Relaxed structures from a DFT study of Si(nPr)Cl3 adsorbed on bare RuO2(110)

They can include metastable forms and reference structures, such as a clean host or a free molecule. Learned potentials proposed many of the starting structures, and made any amorphous part.

A slab (C3Cl3H7O72Ru36Si, net moment 3.6 μB), relaxed in rev-vdW-DF2 with the first 36 atoms held:
122
Lattice="11.316 0 0 -4.1882 10.5124 0 0 0 30.168" pbc="T T F"
O 0 0 5.028
O 8.732 1.752 5.028
O 6.148 3.503 5.028
O 3.564 5.256 5.028
O 0.981 7.008 5.028
O -1.603 8.76 5.028
O 2.38 0.729 6.264
Ru 4.365 0.876 6.264
Ru 10.023 0.876 6.264
O 6.351 1.023 6.264
O -0.203 2.481 6.264
Ru 1.782 2.628 6.264
Ru 7.439 2.628 6.264
O 3.768 2.775 6.264
O 8.528 4.234 6.264
Ru -0.802 4.38 6.264
Ru 4.856 4.38 6.264
O 1.184 4.526 6.264
O 5.944 5.985 6.264
Ru 2.273 6.132 6.264
Ru 7.93 6.132 6.264
O -1.4 6.279 6.264
O 3.361 7.737 6.264
Ru -0.312 7.884 6.264
Ru 5.346 7.884 6.264
O 7.331 8.031 6.264
O 0.777 9.489 6.264
Ru -2.895 9.636 6.264
Ru 2.762 9.636 6.264
O 4.747 9.783 6.264
O 0 0 7.499
O 8.732 1.752 7.499
O 6.148 3.503 7.499
O 3.564 5.256 7.499
O 0.981 7.008 7.499
O -1.603 8.76 7.499
O 4.366 0.878 8.164
O 1.788 2.631 8.164
O -0.799 4.384 8.163
O 7.939 6.137 8.161
O 5.352 7.889 8.158
O 2.759 9.646 8.161
Ru 5.643 0.014 9.39
O 1.987 0.141 9.431
O 6.75 1.618 9.432
Ru 3.09 1.744 9.392
Ru 8.733 1.758 9.448
O -0.6 1.895 9.423
O 4.174 3.365 9.428
Ru 0.493 3.506 9.375
O 8.13 3.649 9.422
O 1.585 5.121 9.429
Ru -2.094 5.262 9.384
Ru 3.57 5.258 9.439
O 5.551 5.398 9.417
O -0.999 6.872 9.438
Ru 0.983 7.014 9.449
Ru 6.649 7.007 9.376
O 2.964 7.153 9.414
O 7.736 8.623 9.437
Ru 4.053 8.768 9.364
O 0.375 8.906 9.431
O 5.152 10.378 9.433
Ru 0.006 0.004 9.457
Ru 6.151 3.508 9.458
Ru -1.602 8.764 9.459
O 1.785 2.621 10.598
O -0.801 4.378 10.608
O 7.931 6.125 10.617
O 5.346 7.892 10.583
O 2.755 9.64 10.592
O 4.366 0.88 10.653
O 0.001 0.04 11.405
O 8.733 1.778 11.379
O 6.159 3.517 11.387
O 3.586 5.256 11.364
O 1.015 7.017 11.386
O -1.603 8.774 11.4
Ru 1.792 2.627 12.473
Ru -0.792 4.405 12.495
Ru 7.923 6.159 12.528
Ru 5.345 7.909 12.454
Ru 2.754 9.654 12.466
O 2.385 0.748 12.624
Ru 4.368 0.884 12.625
O 6.354 1.009 12.604
O 3.744 2.772 12.609
O 8.56 4.276 12.641
O 1.189 4.506 12.612
O 5.94 6.038 12.597
O -1.401 6.286 12.567
O 3.385 7.778 12.621
Ru -0.271 7.869 12.632
O 7.31 8.047 12.55
O 0.793 9.505 12.603
O 4.722 9.781 12.62
Ru 9.997 0.915 12.711
O -0.18 2.527 12.655
Ru 7.459 2.639 12.693
Ru 4.838 4.404 12.687
Ru 2.324 6.113 12.685
Ru -2.924 9.661 12.658
O 11.285 0.011 13.746
O 6.16 3.542 13.719
O 1.027 7.004 13.721
O 8.742 1.783 13.855
O 3.582 5.283 13.868
O -1.654 8.627 14.034
H -0.523 5.264 14.636
Cl 4.382 0.879 14.935
Cl 7.769 6.377 15.023
Si -1.983 7.829 15.418
H 1.665 5.155 15.841
C -0.507 5.328 15.753
H 0.8 3.602 15.971
H 0.334 7.333 15.955
H -1.393 4.775 16.101
C -0.612 6.809 16.17
C 0.771 4.666 16.254
Cl -2.849 9.116 16.745
H -0.766 6.862 17.262
H 0.83 4.718 17.352

A slab (C3Cl3H7O72Ru36Si, net moment 6.9 μB), relaxed in vdW-DF2 with the first 36 atoms held:
122
Lattice="11.6063 0 0 -4.2956 10.7821 0 0 0 30.942" pbc="T T F"
O 0 0 5.157
O 8.956 1.797 5.157
O 6.306 3.593 5.157
O 3.655 5.391 5.157
O 1.006 7.188 5.157
O -1.644 8.985 5.157
O 2.441 0.748 6.425
Ru 4.477 0.898 6.425
Ru 10.28 0.898 6.425
O 6.514 1.049 6.425
O -0.208 2.545 6.425
Ru 1.828 2.695 6.425
Ru 7.63 2.695 6.425
O 3.865 2.846 6.425
O 8.747 4.342 6.425
Ru -0.822 4.493 6.425
Ru 4.981 4.493 6.425
O 1.214 4.642 6.425
O 6.097 6.139 6.425
Ru 2.331 6.29 6.425
Ru 8.134 6.29 6.425
O -1.436 6.44 6.425
O 3.447 7.936 6.425
Ru -0.32 8.086 6.425
Ru 5.483 8.086 6.425
O 7.519 8.237 6.425
O 0.797 9.732 6.425
Ru -2.969 9.883 6.425
Ru 2.833 9.883 6.425
O 4.869 10.034 6.425
O 0 0 7.691
O 8.956 1.797 7.691
O 6.306 3.593 7.691
O 3.655 5.391 7.691
O 1.006 7.188 7.691
O -1.644 8.985 7.691
O 4.478 0.899 8.377
O 1.832 2.695 8.373
O -0.821 4.497 8.371
O 8.137 6.292 8.373
O 5.488 8.089 8.369
O 2.83 9.888 8.371
Ru 5.786 0.012 9.639
Ru 3.169 1.787 9.641
Ru 0.506 3.594 9.615
Ru 9.454 5.397 9.63
Ru 6.818 7.184 9.627
Ru 4.156 8.989 9.609
Ru 0.003 0.003 9.693
O 2.039 0.145 9.678
O 6.92 1.654 9.674
Ru 8.956 1.8 9.694
O -0.616 1.946 9.663
O 4.277 3.446 9.673
Ru 6.308 3.596 9.697
O 8.34 3.743 9.667
O 1.624 5.246 9.668
Ru 3.659 5.391 9.691
O 5.692 5.538 9.665
O -1.029 7.045 9.681
Ru 1.007 7.19 9.688
O 3.042 7.336 9.659
O 7.931 8.839 9.681
Ru -1.645 8.986 9.711
O 0.385 9.136 9.677
O 5.278 10.638 9.67
O 4.477 0.899 10.936
O 1.832 2.69 10.883
O -0.821 4.492 10.882
O 8.133 6.281 10.908
O 5.481 8.089 10.872
O 2.825 9.885 10.877
O -0.011 0.034 11.678
O 8.957 1.811 11.669
O 6.313 3.603 11.671
O 3.667 5.391 11.665
O 1.04 7.186 11.667
O -1.645 8.991 11.698
Ru 1.837 2.69 12.799
Ru -0.815 4.502 12.803
Ru 5.484 8.101 12.787
Ru 2.825 9.894 12.792
O 2.434 0.76 12.949
O 6.515 1.024 12.945
Ru 8.139 6.314 12.865
O -1.419 6.434 12.912
O 7.5 8.255 12.891
O 0.812 9.733 12.934
Ru 4.476 0.895 12.965
Ru 10.261 0.922 13.048
O -0.184 2.582 12.984
Ru 7.636 2.703 13.02
O 3.84 2.835 12.952
O 8.781 4.376 12.975
Ru 4.984 4.497 13.015
O 1.206 4.615 12.969
O 6.104 6.185 12.954
Ru 2.363 6.279 13.035
O 3.472 7.974 12.968
Ru -0.27 8.062 12.954
Ru -3.014 9.916 12.971
O 4.844 10.018 12.962
O 11.562 0.015 14.118
O 6.32 3.617 14.11
O 1.057 7.179 14.107
O 8.964 1.808 14.174
O 3.661 5.408 14.168
O -1.7 8.88 14.379
Cl 4.48 0.872 15.332
H -0.427 5.646 15.492
Cl 8.125 6.577 15.48
Si -2.03 8.219 15.84
H 0.309 7.979 16.395
C -0.367 5.906 16.557
H 1.816 5.922 16.571
C -0.577 7.436 16.738
H 1.107 4.356 16.986
Cl -3.089 9.549 17.009
H -1.177 5.366 17.054
C 0.994 5.437 17.103
H -0.699 7.666 17.802
H 1.09 5.671 18.167
